Relaxed crystal structures

Sc8Se3S4 (C2/m), relaxed in r2SCAN:
{"group": "C2/m", "cell": {"a": 10.561, "b": 10.59, "c": 7.475, "beta": 135.01}, "sites": [["Sc", "4g", 0, 0.2639, 0], ["Sc", "4h", 0, 0.2592, 0.5], ["Sc", "4i", 0.266, 0, 0.0139], ["Sc", "4i", 0.2687, 0, 0.5204], ["Se", "2a", 0, 0, 0], ["Se", "4f", 0.25, 0.25, 0.5], ["S", "2b", 0, 0.5, 0], ["S", "2d", 0, 0.5, 0.5], ["S", "4e", 0.25, 0.25, 0]]}

Sc2HfS4 (Cmmm), relaxed in r2SCAN:
{"group": "Cmmm", "cell": {"a": 7.399, "b": 10.268, "c": 3.636}, "sites": [["Sc", "4e", 0.25, 0.25, 0], ["Hf", "2c", 0.5, 0, 0.5], ["S", "4g", 0.2552, 0, 0], ["S", "4j", 0, 0.2477, 0.5]]}

Er2Sc3S6 (C2/m), relaxed in r2SCAN:
{"group": "C2/m", "cell": {"a": 6.467, "b": 11.177, "c": 6.536, "beta": 109.26}, "sites": [["Er", "4g", 0, 0.1661, 0], ["Sc", "2c", 0, 0, 0.5], ["Sc", "4h", 0, 0.3369, 0.5], ["S", "4i", 0.255, 0, 0.2571], ["S", "8j", 0.2463, 0.1664, 0.7383]]}

YSc2S3 (P-3m1), relaxed in r2SCAN:
{"group": "P-3m1", "cell": {"a": 3.761, "c": 9.208}, "sites": [["Y", "1a", 0, 0, 0], ["Sc", "2d", "1/3", "2/3", 0.3398], ["S", "1b", 0, 0, 0.5], ["S", "2d", "1/3", "2/3", 0.8186]]}

Sc6Se2S (P21/c), relaxed in r2SCAN:
{"group": "P2_1/c", "cell": {"a": 6.146, "b": 6.764, "c": 10.569, "beta": 121.1}, "sites": [["Sc", "4e", 0.0812, 0.0343, 0.258], ["Sc", "4e", 0.2122, 0.6656, 0.062], ["Sc", "4e", 0.4, 0.1978, 0.0529], ["Se", "4e", 0.3449, 0.1292, 0.7769], ["S", "2a", 0, 0, 0]]}

Sc3GaS (Pnma), relaxed in r2SCAN:
{"group": "Pnma", "cell": {"a": 8.143, "b": 3.625, "c": 13.462}, "sites": [["Sc", "4c", 0.0306, 0.25, 0.115], ["Sc", "4c", 0.1598, 0.25, 0.5168], ["Sc", "4c", 0.2992, 0.25, 0.7803], ["Ga", "4c", 0.4278, 0.25, 0.1743], ["S", "4c", 0.1635, 0.25, 0.945]]}

Sc5Si2S2 (Cmce), relaxed in r2SCAN:
{"group": "Cmce", "cell": {"a": 13.319, "b": 6.986, "c": 7.009}, "sites": [["Sc", "4a", 0, 0, 0], ["Sc", "16g", 0.1375, 0.1684, 0.335], ["Si", "8f", 0, 0.1263, 0.6255], ["S", "8d", 0.2009, 0, 0]]}

Li3Sc5S8 (R-3m), relaxed in r2SCAN:
{"group": "R-3m", "cell": {"a": 7.349, "c": 18.086}, "sites": [["Li", "9d", 0.5, 0, 0.5], ["Sc", "3a", 0, 0, 0], ["Sc", "3b", 0, 0, 0.5], ["Sc", "9e", 0.5, 0, 0], ["S", "6c", 0, 0, 0.2525], ["S", "18h", 0.1664, 0.8336, 0.5836]]}

Sc2BiS (R-3m), relaxed in r2SCAN:
{"group": "R-3m", "cell": {"a": 3.901, "c": 19.978}, "sites": [["Sc", "6c", 0, 0, 0.2368], ["Bi", "3a", 0, 0, 0], ["S", "3b", 0, 0, 0.5]]}
